Relaxed structures from a DFT study of the Σ11 (113)[1-10] symmetric tilt grain boundary in bcc Fe

They can include metastable forms and reference structures, such as a clean host or a free molecule. Learned potentials proposed many of the starting structures, and made any amorphous part.

One form of the boundary (Fe58, net moment 155.7 μB), relaxed in r2SCAN:
{"group": "Cmc2_1", "cell": {"a": 4.054, "b": 13.445, "c": 25.687}, "sites": [["Fe", "4a", 0, 0.032, 0.8774], ["Fe", "4a", 0, 0.033, 0.0668], ["Fe", "4a", 0, 0.0433, 0.2787], ["Fe", "4a", 0, 0.0548, 0.6747], ["Fe", "4a", 0, 0.057, 0.4841], ["Fe", "4a", 0, 0.1232, 0.1484], ["Fe", "4a", 0, 0.1238, 0.9652], ["Fe", "4a", 0, 0.1474, 0.5856], ["Fe", "4a", 0, 0.1476, 0.4021], ["Fe", "4a", 0, 0.1484, 0.7747], ["Fe", "4a", 0, 0.2105, 0.2277], ["Fe", "4a", 0, 0.2157, 0.8659], ["Fe", "4a", 0, 0.216, 0.0503], ["Fe", "4a", 0, 0.2383, 0.684], ["Fe", "4a", 0, 0.2393, 0.5002], ["Fe", "4a", 0, 0.2402, 0.3185], ["Fe", "4a", 0, 0.3064, 0.9502], ["Fe", "4a", 0, 0.3083, 0.1356], ["Fe", "4a", 0, 0.3299, 0.6003], ["Fe", "4a", 0, 0.3302, 0.7756], ["Fe", "4a", 0, 0.331, 0.4143], ["Fe", "4a", 0, 0.3953, 0.2243], ["Fe", "4a", 0, 0.3974, 0.0344], ["Fe", "4a", 0, 0.403, 0.8553], ["Fe", "4a", 0, 0.4201, 0.517], ["Fe", "4a", 0, 0.4257, 0.3235], ["Fe", "4a", 0, 0.4275, 0.7002], ["Fe", "4a", 0, 0.4873, 0.1183], ["Fe", "4a", 0, 0.491, 0.9339]]}

One form of the boundary (Fe114, net moment 306 μB), relaxed in r2SCAN:
114
Lattice="8.1077 0 0 -2.0269 6.7225 0 0 0 25.26" pbc="T T T"
Fe 2.031 5.752 0.148
Fe 6.084 5.783 0.197
Fe 2.032 3.311 0.577
Fe 6.083 3.328 0.598
Fe 2.011 0.872 1.02
Fe 6.104 0.876 1.033
Fe -0.004 5.176 1.482
Fe 4.062 5.171 1.484
Fe 0 2.721 1.841
Fe 4.063 2.682 1.867
Fe 4.059 0.204 2.272
Fe 0 0.304 2.462
Fe 2.044 4.524 2.74
Fe 6.065 4.585 2.781
Fe 1.952 2.047 3.149
Fe 6.167 2.065 3.173
Fe 0.012 6.385 3.739
Fe 4.047 6.377 3.747
Fe 0.006 3.922 3.921
Fe 4.048 3.897 3.971
Fe 4.057 1.38 4.257
Fe 2.004 5.76 5.051
Fe 6.114 5.881 5.108
Fe -0.007 1.687 5.169
Fe 2.011 3.325 5.173
Fe 6.09 3.396 5.18
Fe 2.145 0.365 6.322
Fe 5.957 0.488 6.267
Fe 4.045 2.405 6.29
Fe 0.004 4.455 6.272
Fe 4.063 4.782 6.285
Fe 1.901 2.659 7.366
Fe 6.188 2.705 7.367
Fe 1.998 5.177 7.545
Fe 6.119 5.198 7.542
Fe -0.008 0.943 7.796
Fe 4.052 0.875 8.088
Fe 4.044 3.417 8.538
Fe -0.003 3.401 8.581
Fe 0 5.856 8.807
Fe 4.055 5.87 8.785
Fe 1.997 1.517 9.392
Fe 6.099 1.53 9.383
Fe 2.026 4.009 9.782
Fe 6.073 4.025 9.77
Fe 6.079 6.472 10.13
Fe 2.024 6.436 10.199
Fe 4.048 2.166 10.645
Fe -0.006 2.158 10.677
Fe 4.053 4.63 11.041
Fe -0.008 4.622 11.056
Fe 2.012 0.328 11.514
Fe 6.088 0.329 11.504
Fe 2.021 2.785 11.946
Fe 6.076 2.783 11.934
Fe 6.079 5.24 12.338
Fe 2.021 5.241 12.354
Fe -0.003 0.94 12.827
Fe 4.05 0.97 12.778
Fe -0.002 3.394 13.228
Fe 4.048 3.411 13.207
Fe 4.07 5.85 13.65
Fe -0.024 5.846 13.663
Fe 6.085 1.547 14.112
Fe 2.018 1.552 14.114
Fe 2.018 4.04 14.497
Fe 6.08 4.001 14.471
Fe 2.022 6.518 14.902
Fe 6.081 6.418 15.092
Fe 0.015 2.138 15.411
Fe 4.036 2.198 15.37
Fe -0.086 4.658 15.803
Fe 4.129 4.675 15.779
Fe 2.034 0.346 16.377
Fe 6.069 0.337 16.369
Fe 2.033 2.825 16.601
Fe 6.075 2.801 16.551
Fe 2.024 5.343 16.887
Fe -0.033 0.842 17.738
Fe 4.077 0.963 17.681
Fe -0.009 3.327 17.81
Fe 4.07 3.397 17.803
Fe 6.087 5.035 17.799
Fe 2.017 1.941 18.915
Fe 6.077 2.267 18.902
Fe 2.036 4.318 18.92
Fe 0.124 6.235 18.897
Fe 3.936 6.357 18.952
Fe -0.107 4.017 19.997
Fe 4.179 4.064 19.996
Fe -0.038 1.524 20.172
Fe 4.082 1.545 20.175
Fe 6.089 5.779 20.426
Fe 2.029 5.848 20.718
Fe 2.037 3.306 21.168
Fe 6.084 3.322 21.211
Fe 2.025 0.853 21.415
Fe 6.081 0.867 21.437
Fe -0.019 5.193 22.013
Fe 4.084 5.206 22.022
Fe 0.008 2.698 22.4
Fe 4.055 2.713 22.412
Fe 0.002 0.251 22.76
Fe 4.057 0.287 22.829
Fe 2.033 4.557 23.275
Fe 6.086 4.564 23.307
Fe 2.028 2.093 23.671
Fe 6.089 2.101 23.686
Fe -0.007 6.394 24.134
Fe 4.069 6.395 24.144
Fe 0.005 3.94 24.564
Fe 4.059 3.938 24.576
Fe 0.002 1.483 24.968
Fe 4.06 1.482 24.984

The cleaved cell (Fe58, net moment 157.7 μB), relaxed in r2SCAN:
58
Lattice="4.0538 0 0 -2.0269 6.7225 0 0 0 38.6868" pbc="T T F"
Fe 1.016 5.691 6.985
Fe 3.043 1.51 7.319
Fe -1.011 4.068 7.779
Fe -1.011 6.585 8.118
Fe 1.016 2.348 8.526
Fe 1.016 4.742 9.087
Fe 3.043 0.471 9.457
Fe 3.043 2.909 9.895
Fe -1.011 5.367 10.352
Fe 1.016 1.089 10.754
Fe 1.016 3.527 11.223
Fe 1.016 5.984 11.638
Fe 3.043 1.702 12.053
Fe -1.011 4.147 12.499
Fe -1.011 6.585 12.927
Fe 1.016 2.305 13.36
Fe 1.016 4.752 13.804
Fe 3.043 0.464 14.215
Fe 3.043 2.93 14.635
Fe -1.011 5.354 15.114
Fe 1.016 1.089 15.496
Fe 1.016 3.544 15.961
Fe 1.016 5.948 16.402
Fe 3.043 1.714 16.733
Fe -1.011 4.108 17.405
Fe -1.011 6.574 17.645
Fe 1.016 2.395 18.064
Fe 1.016 4.778 18.678
Fe 3.043 0.54 18.767
Fe 1.016 1.079 19.997
Fe -1.011 5.356 19.974
Fe 3.043 2.778 20.085
Fe 3.043 0.129 21.1
Fe 1.016 4.355 21.226
Fe 1.016 2.053 22.043
Fe -1.011 6.26 22.316
Fe -1.011 3.791 22.611
Fe 3.043 1.376 23.244
Fe 1.016 5.633 23.561
Fe 1.016 3.24 24.061
Fe 1.016 0.758 24.482
Fe -1.011 5.024 24.865
Fe 3.043 2.596 25.343
Fe 3.043 0.143 25.763
Fe 1.016 4.436 26.195
Fe 1.016 1.986 26.638
Fe -1.011 6.263 27.049
Fe -1.011 3.809 27.466
Fe 3.043 1.372 27.937
Fe 1.016 5.651 28.337
Fe 1.016 3.192 28.793
Fe 1.016 0.752 29.233
Fe -1.011 5.023 29.601
Fe 3.043 2.629 30.166
Fe 3.043 0.143 30.567
Fe 1.016 4.346 30.909
Fe 1.016 1.789 31.37
Fe -1.011 5.969 31.702

The cleaved cell (Fe33, net moment 90.6 μB), relaxed in r2SCAN:
33
Lattice="4.0538 0 0 2.0269 6.7225 0 0 0 27.2606" pbc="T T F"
Fe 2.024 4.569 6.832
Fe 2.024 2.029 7.163
Fe 4.051 6.193 7.624
Fe 4.051 3.675 7.967
Fe 4.051 1.188 8.371
Fe 2.024 5.516 8.932
Fe 2.024 3.062 9.301
Fe 2.024 0.624 9.74
Fe 4.051 4.888 10.195
Fe 4.051 2.441 10.598
Fe 4.051 0.007 11.067
Fe 2.024 4.272 11.479
Fe 2.024 1.831 11.897
Fe 4.051 6.115 12.341
Fe 4.051 3.667 12.768
Fe 4.051 1.229 13.205
Fe 2.024 5.506 13.63
Fe 2.024 3.061 14.056
Fe 2.024 0.623 14.493
Fe 4.051 4.897 14.919
Fe 4.051 2.458 15.363
Fe 4.051 0.018 15.782
Fe 2.024 4.283 16.194
Fe 2.024 1.848 16.663
Fe 4.051 6.124 17.066
Fe 4.051 3.665 17.52
Fe 4.051 1.227 17.96
Fe 2.024 5.496 18.328
Fe 2.024 3.101 18.89
Fe 2.024 0.615 19.294
Fe 4.051 4.819 19.637
Fe 4.051 2.261 20.098
Fe 2.024 6.443 20.429
